Relaxed structures: amorphous Ni56B24Si20

A learned potential made each cell by melting and quenching, and DFT then relaxed it at 0 K.

A cell of the glass, with its volume free (24 B, 56 Ni and 20 Si atoms), relaxed in r2SCAN:
100
Lattice="9.9786 0 0 0 9.9786 0 0 0 9.9786" pbc="T T T"
Ni 3.028 2.7 0.01
Ni 0.489 3.181 0.05
B 1.012 8.738 0.138
Ni 6.586 0.323 0.41
Ni 7.256 4.916 0.411
B 6.213 8.077 0.449
Ni 1.009 0.73 0.582
Si 3.621 0.709 0.673
Ni 4.826 4.454 0.725
Ni 2.075 4.677 0.9
Ni 0.996 6.816 0.852
B 4.597 7.509 0.942
Ni 2.821 8.571 1.046
B 5.035 9.192 1.243
Si 8.718 0.404 1.423
Ni 8.399 2.712 1.448
Ni 8.428 6.976 1.354
Si 9.532 4.906 1.49
Si 6.117 2.605 1.598
Si 1.569 2.6 1.956
Ni 5.969 6.459 1.962
Ni 0.492 8.916 2.113
Ni 3.378 6.238 2.182
Ni 6.827 8.691 2.301
Ni 3.822 2.851 2.389
Ni 5.133 0.757 2.469
B 1.361 5.624 2.584
Ni 2.527 0.526 2.754
Ni 7.599 4.706 2.907
B 2.611 4.412 2.958
Si 5.097 4.711 2.995
Ni 4.438 8.356 3.036
Ni 9.952 1.468 3.055
B 7.593 6.822 3.103
Si 2.254 7.939 3.203
Ni 7.527 0.958 3.262
B 8.31 2.829 3.466
Si 8.758 8.709 3.459
Ni 9.62 6.215 3.563
B 6.049 7.492 3.853
Ni 6.03 2.779 3.964
Ni 1.65 3.053 4.222
Si 4.028 1.542 4.295
Ni 1.984 5.807 4.488
Ni 3.811 3.849 4.66
Ni 0.717 8.303 4.688
Si 1.273 0.867 4.797
Ni 4.621 6.276 4.75
Ni 7.321 6.372 5.015
B 4.968 8.47 4.991
Ni 7.005 8.888 4.987
Ni 3.17 9.497 4.99
Ni 9.089 0.146 5.238
Ni 9.373 2.616 5.16
Si 7.682 4.103 5.181
B 5.619 4.359 5.239
Si 6.948 1.217 5.509
Si 0.324 4.636 5.454
Si 8.894 7.768 5.997
Ni 3.021 1.754 6.235
B 4.349 4.671 6.38
B 3.117 5.931 6.414
Si 1.607 7.3 6.455
Ni 2.313 4.074 6.609
Ni 5.381 9.805 6.628
Si 6.157 7.555 6.715
Ni 3.859 7.861 6.65
Ni 8.748 5.578 6.85
Ni 1.189 9.633 6.761
Ni 6.309 5.112 6.99
Si 9.717 1.443 7.058
Ni 7.786 2.782 7.106
B 4.636 6.186 7.243
Ni 8.787 9.41 7.55
Si 3.264 9.895 7.52
Ni 0.055 3.654 7.637
B 3.36 2.822 7.95
Si 6.863 0.756 8.092
Ni 1.519 5.809 8.233
B 8.689 7.38 8.228
Ni 1.62 1.67 8.253
B 7.672 4.419 8.386
Ni 3.787 4.767 8.45
Ni 4.634 1.304 8.602
B 1.829 3.764 8.622
B 7.423 6.212 8.596
Ni 2.105 8.19 8.557
Ni 6.94 8.4 8.627
B 0.509 9.942 8.72
B 5.88 4.53 8.934
B 0.281 7.343 8.989
B 4.769 3.156 9.096
Ni 8.865 1.398 9.197
Ni 5.444 6.502 9.225
Ni 4.528 8.883 9.214
Ni 9.277 5.584 9.253
Ni 6.705 2.693 9.354
B 8.645 3.484 9.452
Si 3.14 6.513 9.794
Ni 9.048 8.838 9.836

A cell of the glass, with its volume free (24 B, 56 Ni and 20 Si atoms), relaxed in r2SCAN:
100
Lattice="9.943 0 0 0 9.943 0 0 0 9.943" pbc="T T T"
Ni 8.419 2.306 0.048
Si 8.176 8.101 0.148
Ni 2.925 7.206 0.314
Si 2.888 3.422 0.45
Ni 6.05 3.369 0.498
Ni 1.036 1.734 0.623
Si 8.073 4.476 0.668
B 4.989 6.795 0.789
Si 4.59 1.5 0.99
Ni 0.482 8.025 1.035
Ni 9.139 0.121 1.317
Ni 4.021 9.246 1.33
Ni 6.758 1.034 1.402
Si 0.826 5.815 1.375
B 6.492 7.362 1.495
Si 3.491 5.572 1.818
Ni 8.375 6.395 1.845
B 6.927 9.013 1.756
Si 1.877 9.719 1.86
Ni 6.063 5.37 2.011
Si 9.494 2.575 2.123
Ni 1.548 3.788 2.317
Ni 4.148 3.451 2.368
Ni 7.442 3.34 2.604
Ni 4.649 7.301 2.718
Ni 2.153 7.333 2.786
B 0.045 7.041 2.86
B 7.787 9.881 2.967
Ni 3.543 1.011 3.065
Ni 1.026 1.356 3.308
Si 5.662 2.056 3.343
B 3.539 8.837 3.264
Ni 5.589 9.643 3.335
Ni 7.078 7.713 3.358
Si 9.745 9.107 3.407
B 5.867 4.168 3.597
B 7.649 1.449 3.849
Si 0.755 5.291 3.926
Si 7.71 5.364 3.863
Ni 3.085 5.092 3.973
Si 2.649 2.875 4.083
Ni 9.149 2.845 4.448
Ni 5.492 5.9 4.543
Ni 2.012 9.36 4.47
B 4.068 9.526 4.838
Ni 0.067 7.364 4.866
Ni 4.768 3.405 5.025
Ni 7.696 9.537 5.015
Ni 3.518 7.497 5.089
Si 5.699 8.19 5.236
Ni 5.711 0.997 5.446
Ni 3.28 1.266 5.533
B 7.711 1.743 5.57
Ni 9.163 5.085 5.556
Ni 7.584 6.969 5.553
Si 1.003 1.81 5.653
Ni 0.037 9.678 5.744
Ni 1.794 5.704 5.92
Si 4.014 5.364 6.147
Ni 6.825 4.632 6.181
B 8.34 3.327 6.263
Ni 2.828 3.436 6.425
Si 1.533 8.094 6.478
B 9.003 7.954 6.629
B 4.633 2.243 6.725
B 7.17 0.557 6.881
Ni 0.414 3.579 6.923
Ni 3.39 9.319 7.007
Ni 8.992 1.577 7.226
B 8.606 9.542 7.178
Ni 6.59 2.457 7.257
Ni 5.553 6.479 7.337
Ni 6.859 8.539 7.257
Ni 0.216 6.447 7.415
B 3.245 1.444 7.549
Si 7.914 6.244 7.611
Ni 1.29 0.568 7.707
Ni 3.042 6.935 7.765
B 4.984 8.378 7.857
Ni 5.347 0.483 8.003
Ni 8.35 4.093 8.223
Si 1.962 4.955 8.166
Si 5.947 4.366 8.268
Ni 2.012 2.727 8.541
Ni 9.843 8.648 8.546
B 0.053 2.525 8.686
B 2.025 8.717 8.726
Ni 4.472 2.643 8.765
Ni 7.71 0.184 8.986
B 4.66 7.118 9.046
B 3.768 8.682 9.047
B 9.637 0.799 9.183
Ni 3.049 0.58 9.436
B 6.374 1.676 9.398
Ni 4.18 5.146 9.499
Ni 9.213 6.174 9.548
Ni 6.662 6.142 9.631
B 1.044 9.76 9.833
Ni 0.451 4.057 9.94
Ni 5.887 8.605 9.868

A cell of the glass, with its volume free (24 B, 56 Ni and 20 Si atoms), relaxed in r2SCAN:
100
Lattice="9.9543 0 0 0 9.9543 0 0 0 9.9543" pbc="T T T"
Ni 1.262 9.743 0.052
Ni 9.642 1.799 0.218
B 9.274 9.55 0.209
B 7.841 2.65 0.298
Si 5.711 7.443 0.258
B 9.485 6.225 0.385
Ni 5.296 4.975 0.642
Ni 7.599 0.579 0.739
Ni 3.589 6.826 0.66
Si 5.396 0.231 0.772
B 7.143 4.124 1.051
Ni 9.21 4.297 1.112
Ni 5.802 2.513 1.233
Ni 2.917 3.102 1.358
Ni 1.375 5.711 1.44
Ni 7.391 6.081 1.402
Ni 9.831 7.94 1.414
Si 2.145 8.298 1.535
B 3.387 5.112 1.569
Ni 2.669 0.654 1.963
Ni 9.869 0.33 2.144
Si 0.784 2.431 2.091
Ni 6.82 8.423 2.124
Ni 4.361 8.683 2.135
B 9.49 5.973 2.327
Ni 8.181 2.412 2.36
Si 5.216 6.37 2.442
B 4.313 1.954 2.668
B 8.372 7.225 2.825
Ni 4.448 3.98 2.928
B 8.655 8.92 2.885
Ni 6.142 0.723 2.952
B 2.429 4.674 3.05
Ni 2.991 6.714 3.153
B 8.203 0.635 3.344
Ni 7.952 4.831 3.349
B 1.084 6.115 3.445
B 4.045 0.467 3.522
B 1.4 0.651 3.52
Ni 0.436 4.229 3.473
Si 6.429 3.143 3.576
Ni 2.469 2.522 3.701
Ni 2.583 9.02 3.837
Ni 6.742 6.904 4.023
Si 5.308 8.805 4.148
Ni 9.804 1.826 4.168
Ni 0.23 9.019 4.264
Si 4.306 5.369 4.607
Ni 9.357 6.559 4.583
B 1.488 7.373 4.64
Ni 4.87 1.971 4.691
Ni 7.631 9.146 4.658
Si 8.646 3.708 5.134
Ni 2.031 5.342 5.1
Ni 7.486 1.712 5.155
B 7.57 5.514 5.171
Ni 1.614 0.821 5.495
Si 1.341 3.239 5.476
Ni 3.876 9.886 5.692
Ni 3.408 7.276 5.815
B 1.912 8.761 5.777
B 7.57 7.117 5.896
Si 9.216 0.216 5.954
Ni 5.773 5.98 6.092
Ni 5.889 8.395 6.264
Si 3.59 2.193 6.494
Si 5.966 0.68 6.581
Ni 0.79 7.177 6.586
Ni 9.681 2.271 6.697
Ni 5.872 3.011 6.73
Ni 3.883 4.584 6.722
Ni 0.11 4.832 6.65
B 7.84 2.97 7.038
Ni 7.649 4.928 7.104
Ni 8.439 8.382 7.196
Si 2.185 5.758 7.582
Si 4.021 8.755 7.564
Ni 1.958 3.348 7.655
Ni 2.426 0.748 7.819
B 5.688 4.957 7.767
Si 1.25 8.788 7.93
Si 6.769 6.958 7.97
Ni 9.697 0.392 8.174
Ni 7.451 1.493 8.285
B 4.604 3.658 8.309
Si 9.213 6.253 8.28
Ni 4.482 6.624 8.302
B 0.742 2.062 8.496
Ni 4.883 1.506 8.709
Ni 9.015 3.553 8.662
Ni 6.109 9.237 8.699
B 8.047 9.616 8.883
Ni 6.509 3.604 9.056
Ni 1.351 7.034 9.322
Ni 3.09 4.72 9.433
Ni 7.968 7.825 9.712
Ni 3.648 9.193 9.684
Si 2.894 1.497 9.804
Si 1.097 3.775 9.809
B 4.436 3.142 9.893

A cell of the glass, with its volume free (24 B, 56 Ni and 20 Si atoms), relaxed in r2SCAN:
100
Lattice="9.9588 0 0 0 9.9588 0 0 0 9.9588" pbc="T T T"
Ni 3.156 4.793 0.078
B 6.187 7.514 0.078
Ni 7.46 5.996 0.167
Ni 3.381 9.378 0.237
Ni 7.395 0.587 0.281
Ni 9.316 7.621 0.463
Si 6.292 4.006 0.585
Si 1.357 6.255 0.608
B 0.129 3.187 0.656
B 4.254 3.152 0.796
B 3.54 6.588 0.886
Ni 9.508 5.047 1.11
B 1.222 1.851 1.222
Ni 9.558 0.445 1.303
B 1.797 0.047 1.392
Si 5.162 0.341 1.436
Ni 8.165 2.75 1.386
Ni 4.749 7.992 1.71
Ni 3.219 1.7 1.806
B 2.955 3.726 1.798
Ni 2.28 7.994 1.816
Ni 7.323 8.505 1.756
Ni 4.706 4.988 2.006
B 8.371 6.496 1.971
Ni 5.603 2.494 2.279
B 0.563 8.931 2.308
Ni 1.023 3.475 2.431
Si 7.376 0.893 2.538
Si 6.258 6.649 2.498
Ni 7.277 4.76 2.573
Ni 2.375 5.584 2.607
Ni 0.232 6.944 2.65
Ni 1.209 0.83 3.126
Ni 3.706 9.742 3.279
Si 9.329 2.154 3.377
Ni 9.003 9.519 3.544
Si 3.517 7.41 3.741
Ni 3.13 3.454 3.802
Ni 8.102 6.961 3.886
B 2.803 1.441 4.111
Ni 7.301 2.807 4.079
Si 5.256 4.141 4.109
Ni 9.445 4.667 4.06
Ni 5.724 8.242 4.062
Ni 1.514 8.519 4.118
B 1.525 4.531 4.317
Ni 4.786 1.88 4.648
Ni 6.876 0.473 4.701
B 7.708 8.641 4.745
Ni 1.051 2.577 4.839
B 5.019 9.888 4.843
Si 7.316 5.136 4.944
Si 0.904 6.495 4.872
Ni 3.188 5.597 5.097
Ni 9.008 1.291 5.519
B 4.742 6.958 5.531
Si 1.077 0.239 5.568
B 3.006 2.276 5.66
Ni 9.536 8.372 5.695
Ni 3.306 0.204 5.796
B 0.319 4.463 5.946
Ni 6.859 7.312 6.029
B 4.813 8.633 6.024
Si 6.46 2.445 6.146
Ni 5.423 5.194 6.248
Ni 2.821 7.791 6.23
Ni 9.014 6.036 6.282
Ni 8.298 3.751 6.458
Ni 2.083 3.765 6.57
Si 7.689 9.516 6.724
Ni 5.597 0.455 6.945
Ni 4.307 2.919 7.05
Si 0.144 2.538 7.144
Ni 1.321 5.988 7.128
Si 3.499 5.297 7.531
Ni 9.797 0.103 7.559
Ni 4.981 7.407 7.588
Si 0.988 8.13 7.641
Si 7.157 5.748 7.734
Ni 7.91 1.622 7.778
Si 3.623 9.285 7.924
Ni 8.532 7.864 8.031
Ni 6.348 3.557 8.202
Si 2.529 2.799 8.562
B 6.159 1.339 8.718
Si 9.495 5.941 8.699
Ni 2.765 7.077 8.882
Ni 4.173 1.377 9.079
B 4.565 3.489 9.124
Ni 8.677 3.746 9.054
Ni 1.004 4.322 9.095
Ni 5.265 5.617 9.156
Ni 0.454 1.798 9.253
Ni 5.625 9.317 9.255
B 9.006 9.5 9.364
B 7.32 2.412 9.536
Ni 1.021 9.255 9.596
B 4.522 7.596 9.665
B 7.533 8.573 9.667
B 2.229 1.062 9.882

A cell of the glass, with its volume free (24 B, 56 Ni and 20 Si atoms), relaxed in r2SCAN:
100
Lattice="9.9267 0 0 0 9.9267 0 0 0 9.9267" pbc="T T T"
Ni 7.861 2.305 0.111
Si 3.981 6.844 0.121
B 8.429 4.234 0.339
Ni 7.828 7.072 0.304
B 2.708 9.909 0.313
Ni 2.258 1.953 0.542
Ni 8.56 9.473 0.466
Si 9.86 1.415 0.659
B 6.035 6.112 0.693
B 6.016 2.031 0.898
Si 0.042 7.671 0.852
Ni 6.51 4.071 1.109
Ni 9.842 5.39 1.065
Ni 2.101 6.26 1.247
Ni 4.506 0.779 1.304
Si 4.158 3.18 1.305
Ni 5.755 8.024 1.498
Ni 0.974 9.592 1.497
Ni 4.421 5.438 1.878
Ni 3.196 8.364 1.876
Si 6.745 0.212 1.957
B 2.716 0.442 2.026
Ni 9.268 3.107 2.043
Si 1.672 4.079 1.987
B 7.318 2.384 2.115
B 8.203 4.903 2.108
B 8.757 6.545 2.505
Ni 6.704 6.093 2.724
Ni 8.283 8.546 2.683
Ni 1.357 1.892 2.829
B 4.577 7.246 2.967
Ni 0.644 7.427 2.987
B 3.603 1.494 3.061
Ni 5.594 2.096 3.216
Ni 3.574 3.49 3.422
Ni 9.79 5.004 3.549
Ni 4.854 9.472 3.453
Ni 7.415 3.84 3.646
Ni 2.485 5.615 3.609
Si 9.914 9.91 3.561
Ni 8.04 1.338 3.652
B 4.528 5.638 3.937
Ni 2.385 0.093 3.982
B 5.449 4.17 3.954
Si 2.621 7.822 4.051
Si 6.556 7.992 4.102
Si 9.765 2.806 4.309
Ni 8.557 6.938 4.59
Si 2.546 2.209 5.029
Ni 4.569 7.428 5.012
Ni 0.793 8.566 5.199
Ni 8.213 9.332 5.227
Si 6.426 0.981 5.304
Si 1.328 4.636 5.282
Ni 6.149 5.698 5.328
Si 8.32 4.886 5.513
Ni 5.969 3.193 5.569
Si 4.228 9.819 5.573
Ni 3.723 4.309 5.702
Ni 8.299 2.453 6.039
Ni 2.481 6.542 6.024
B 9.3 7.949 6.362
Si 9.862 0.415 6.533
Ni 0.745 2.531 6.458
Ni 2.238 0.423 6.572
Ni 0.06 6.105 6.62
B 5.804 7.414 6.59
Ni 4.116 1.968 6.808
Ni 7.666 7.062 7.032
Si 4.408 5.935 7.126
B 9.387 4.031 7.178
Ni 3.973 8.305 7.239
Ni 6.302 9.266 7.216
Si 1.6 8.157 7.298
B 8.289 9.046 7.28
Ni 7.042 4.569 7.408
B 5.258 3.554 7.453
Ni 1.703 4.52 7.485
Ni 6.443 1.833 7.603
B 3.612 3.932 7.859
B 4.808 0.453 8.099
B 8.199 2.91 8.059
Si 2.253 2.355 8.227
Ni 8.553 0.784 8.306
B 2.905 9.695 8.414
Ni 9.571 8.036 8.52
Ni 8.916 5.373 8.708
Ni 5.893 7.172 8.701
Ni 1.064 0.446 8.788
B 7.491 8.626 8.872
Ni 0.091 3.11 9.007
B 6.504 3.434 8.958
Si 1.173 6.023 9.026
Ni 4.968 4.888 9.144
Ni 4.616 2.366 9.188
B 7.005 5.323 9.351
Ni 2.009 8.087 9.533
Ni 4.346 9.017 9.528
Ni 6.343 0.346 9.568
Ni 2.648 4.275 9.748

A cell of the glass, with its volume free (24 B, 56 Ni and 20 Si atoms), relaxed in r2SCAN:
100
Lattice="9.9683 0 0 0 9.9683 0 0 0 9.9683" pbc="T T T"
B 3.158 3.381 0.219
Si 8.172 6.618 0.347
Ni 3.18 7.077 0.267
Ni 8.602 4.206 0.44
B 8.17 2.178 0.74
Ni 2.573 1.239 0.771
Ni 0.509 2.705 0.864
Ni 2.057 4.826 0.986
Ni 9.836 8.214 0.96
Si 5.716 9.005 1.142
Si 4.78 2.187 1.189
Ni 6.466 5.015 1.248
Ni 9.145 0.581 1.341
B 4.779 6.141 1.329
Si 2.275 8.902 1.526
Ni 6.687 1.148 1.794
Ni 4.186 4.269 1.833
B 7.388 3.23 1.855
Ni 4.171 0.246 2.228
Si 0.187 4.755 2.162
Ni 6.634 7.22 2.203
B 8.999 2.455 2.343
B 3.236 5.967 2.276
Ni 1.479 6.882 2.308
Ni 4.146 7.745 2.499
Si 8.129 8.896 2.502
Ni 8.942 6.545 2.668
B 0.084 1.265 3.059
Ni 0.461 9.23 3.078
Si 2.091 0.826 3.169
Ni 3.611 2.404 3.203
Ni 5.952 3.295 3.233
B 2.706 4.406 3.211
Ni 1.074 3.018 3.312
Si 7.211 5.21 3.388
B 7.926 3.027 3.545
Ni 6.009 9.342 3.531
Ni 8.229 0.902 3.754
B 4.707 0.887 4.078
B 4.304 4.062 4.198
Ni 3.635 5.944 4.341
Si 5.702 7.131 4.296
Ni 9.127 4.502 4.423
Ni 1.304 5.397 4.405
Si 0.206 7.445 4.369
B 1.748 9.243 4.657
Si 3.938 8.683 4.839
Ni 7.876 6.866 4.98
Ni 0.635 1.005 5.11
Si 6.484 0.885 5.222
B 0.447 3.034 5.164
Ni 5.876 5.07 5.227
Ni 3.103 0.793 5.324
Ni 2.467 3.379 5.325
Ni 4.88 2.512 5.352
Ni 7.379 2.956 5.396
Ni 2.124 7.468 5.663
Ni 6.322 8.713 5.943
B 4.057 4.475 6.009
B 2.37 5.327 6.234
Si 7.996 5.041 6.389
Ni 9.89 6.649 6.429
Ni 4.657 6.959 6.398
B 1.713 9.562 6.363
Si 9.174 1.97 6.517
Ni 0.425 4.28 6.618
Si 8.489 8.506 6.592
B 3.587 2.384 6.818
Ni 4.938 0.736 7.096
Ni 7.447 0.621 7.287
B 1.165 8.171 7.316
Ni 0.05 0.012 7.433
Ni 5.495 3.886 7.382
B 3.877 5.405 7.472
Ni 7.137 6.893 7.529
Ni 3.343 8.631 7.514
Ni 2.309 1.092 7.68
Ni 7.884 3.275 7.827
Ni 2.526 3.853 7.877
B 6.196 2.078 8.021
Ni 2.087 6.469 7.981
Si 5.677 8.614 8.099
Ni 9.074 5.5 8.444
B 4.129 6.877 8.42
Ni 9.551 7.848 8.541
Si 0.186 3.542 8.725
Ni 4.201 2.331 8.866
Si 6.778 5.044 8.901
Ni 8.897 1.5 9.066
Si 3.77 0.057 9.2
B 0.911 1.062 9.343
B 1.948 2.487 9.271
Ni 1.67 9.074 9.303
Ni 5.936 0.554 9.404
Ni 4.371 4.979 9.419
B 9.645 9.656 9.502
Ni 5.792 7.026 9.754
Ni 6.507 2.923 9.851
Si 0.871 6.453 9.919
Ni 7.675 8.842 9.919
